Relaxed structures: Au3O4

In Au3O4, one Au atom in 12 (site 2 of 2) was replaced by Pd, Ag or Pt. All runs used one cell of 28 atoms, in which the atoms and the lattice relaxed.

Pd substituting for Au (site 2 of 2) in Au3O4 (P21/c), 1 in 12, relaxed in r2SCAN:
28
Lattice="-2.4567 -0.0132 -5.4205 5.423 0.0271 -5.4803 -0.0444 -9.0222 -0.001" pbc="T T T"
O 2.445 -7.303 -9.981
O 2.73 -2.79 -9.139
Au 1.135 -7.764 -8.444
Au 2.213 -4.484 -8.177
Au 3.282 -1.256 -7.924
O 1.666 -6.194 -7.223
O 0.049 -8.612 -6.899
O 4.012 -8.623 -6.949
O -0.355 -4.08 -6.705
O 3.579 -4.075 -6.726
O 1.978 -1.709 -6.386
Au 0.381 -5.701 -5.712
Au 4.376 -5.723 -5.75
Au 1.435 -9.004 -5.456
Pd -1.41 -3.307 -5.154
Au 2.512 -3.251 -5.17
O 0.943 -7.261 -4.54
O -0.674 -4.935 -4.152
O 3.298 -4.897 -4.201
O -1.074 -0.426 -3.981
O 2.834 -0.388 -3.979
O 1.223 -2.774 -3.638
Au -0.351 -7.783 -3.011
Au 0.717 -4.503 -2.719
Au 1.775 -1.237 -2.428
O 0.216 -6.238 -1.806
O 0.483 -1.77 -0.915
Au 0.002 -0.035 -0.009

Pd substituting for Au (site 2 of 2) in Au3O4 (P21/c), 1 in 12, relaxed in PBEsol:
28
Lattice="-2.4658 -0.0132 -5.3634 5.4359 0.031 -5.4194 -0.0492 -8.977 0.0009" pbc="T T T"
O 2.469 -7.256 -9.858
O 2.719 -2.771 -9.055
Au 1.145 -7.73 -8.35
Au 2.215 -4.462 -8.089
Au 3.278 -1.241 -7.841
O 1.686 -6.167 -7.134
O 4.009 -8.568 -6.862
O 0.037 -8.559 -6.819
O 3.594 -4.043 -6.659
O -0.362 -4.045 -6.636
O 1.959 -1.705 -6.332
Au 4.396 -5.683 -5.681
Au 0.387 -5.666 -5.646
Au 1.433 -8.958 -5.395
Pd -1.432 -3.294 -5.103
Au 2.5 -3.241 -5.117
O 0.959 -7.22 -4.474
O -0.695 -4.906 -4.102
O 3.295 -4.882 -4.147
O -1.065 -0.432 -3.945
O 2.848 -0.395 -3.943
O 1.197 -2.75 -3.614
Au -0.345 -7.751 -2.972
Au 0.709 -4.475 -2.688
Au 1.767 -1.225 -2.403
O 0.235 -6.211 -1.772
O 0.465 -1.77 -0.912
Au 0.005 -0.034 -0.007

Ag substituting for Au (site 2 of 2) in Au3O4 (P21/c), 1 in 12, relaxed in r2SCAN:
28
Lattice="-2.3875 0.0504 -5.4116 5.4913 -0.0222 -5.575 0.0813 -9.0581 0.0462" pbc="T T T"
O 2.626 -7.32 -9.99
O 2.678 -2.74 -9.056
Au 1.356 -7.781 -8.466
Au 2.33 -4.48 -8.173
Au 3.321 -1.216 -7.955
O 1.879 -6.243 -7.259
O 4.216 -8.601 -7.015
O 0.266 -8.571 -6.917
O -0.117 -4.164 -6.706
O 3.707 -4.076 -6.739
O 2.078 -1.696 -6.407
Au 4.538 -5.769 -5.801
Au 0.569 -5.762 -5.716
Au 1.631 -9.027 -5.458
Au 2.624 -3.267 -5.197
Ag -1.399 -3.215 -5.073
O 1.111 -7.32 -4.511
O 3.411 -4.932 -4.261
O -0.433 -5.048 -4.154
O 2.95 -0.418 -4.094
O -1.087 -0.418 -3.977
O 1.316 -2.837 -3.654
Au -0.194 -7.812 -2.994
Au 0.904 -4.603 -2.714
Au 1.821 -1.212 -2.532
O 0.362 -6.286 -1.769
O 0.578 -1.633 -1.032
Au 0.08 -9.043 -0.004

Ag substituting for Au (site 2 of 2) in Au3O4 (P21/c), 1 in 12, relaxed in PBEsol:
28
Lattice="-2.4049 0.041 -5.3632 5.492 -0.0157 -5.5077 0.0636 -9.0143 0.0385" pbc="T T T"
O 2.623 -7.277 -9.886
O 2.676 -2.737 -8.995
Au 1.336 -7.751 -8.382
Au 2.314 -4.465 -8.098
Au 3.305 -1.21 -7.877
O 1.872 -6.216 -7.177
O 4.188 -8.56 -6.938
O 0.23 -8.531 -6.846
O 3.7 -4.052 -6.679
O -0.154 -4.129 -6.639
O 2.041 -1.7 -6.35
Au 0.559 -5.729 -5.661
Au 4.532 -5.73 -5.736
Au 1.607 -8.986 -5.407
Au 2.599 -3.259 -5.145
Ag -1.435 -3.235 -5.051
O 1.117 -7.274 -4.464
O 3.392 -4.92 -4.208
O -0.463 -5.014 -4.111
O 2.948 -0.421 -4.045
O -1.088 -0.42 -3.945
O 1.284 -2.816 -3.628
Au -0.204 -7.776 -2.969
Au 0.88 -4.568 -2.684
Au 1.805 -1.202 -2.5
O 0.36 -6.254 -1.738
O 0.547 -1.643 -1.013
Au 0.06 -8.999 -0.006

Pt substituting for Au (site 2 of 2) in Au3O4 (P21/c), 1 in 12, relaxed in r2SCAN:
28
Lattice="-2.4738 -0.0244 -5.4239 5.4317 0.0298 -5.4701 -0.0601 -9.0328 -0.0125" pbc="T T T"
O 2.431 -7.307 -9.987
O 2.737 -2.798 -9.144
Au 1.115 -7.784 -8.454
Au 2.195 -4.503 -8.181
Au 3.291 -1.257 -7.916
O 1.64 -6.212 -7.23
O 0.031 -8.639 -6.909
O 4.004 -8.63 -6.943
O -0.38 -4.082 -6.702
O 3.566 -4.091 -6.737
O 1.982 -1.719 -6.383
Au 4.363 -5.728 -5.753
Au 0.361 -5.721 -5.715
Au 1.416 -9.026 -5.462
Au -2.465 -0.051 -5.427
Pt -1.443 -3.322 -5.165
Au 2.511 -3.263 -5.175
O 0.915 -7.285 -4.543
O -0.717 -4.933 -4.161
O 3.291 -4.91 -4.201
O -1.074 -0.416 -3.979
O 2.837 -0.386 -3.977
O 1.242 -2.777 -3.639
Au -0.374 -7.796 -3.013
Au 0.699 -4.502 -2.728
Au 1.785 -1.244 -2.422
O 0.192 -6.247 -1.816
O 0.468 -1.784 -0.905

Pt substituting for Au (site 2 of 2) in Au3O4 (P21/c), 1 in 12, relaxed in PBEsol:
28
Lattice="-2.4811 -0.021 -5.3676 5.4464 0.0321 -5.4127 -0.0592 -8.9884 -0.0073" pbc="T T T"
O 2.461 -7.259 -9.864
O 2.729 -2.778 -9.06
Au 1.133 -7.75 -8.36
Au 2.203 -4.48 -8.092
Au 3.288 -1.24 -7.836
O 1.668 -6.186 -7.141
O 4.008 -8.575 -6.855
O 0.026 -8.584 -6.829
O 3.586 -4.059 -6.669
O -0.382 -4.046 -6.634
O 1.965 -1.713 -6.332
Au 4.391 -5.688 -5.684
Au 0.373 -5.684 -5.649
Au 1.42 -8.979 -5.401
Au -2.47 -0.047 -5.368
Pt -1.459 -3.305 -5.113
Au 2.503 -3.252 -5.123
O 0.936 -7.244 -4.476
O -0.734 -4.903 -4.112
O 3.293 -4.893 -4.148
O -1.065 -0.424 -3.943
O 2.852 -0.393 -3.944
O 1.213 -2.752 -3.617
Au -0.362 -7.764 -2.972
Au 0.695 -4.474 -2.698
Au 1.777 -1.231 -2.4
O 0.216 -6.219 -1.782
O 0.454 -1.784 -0.902
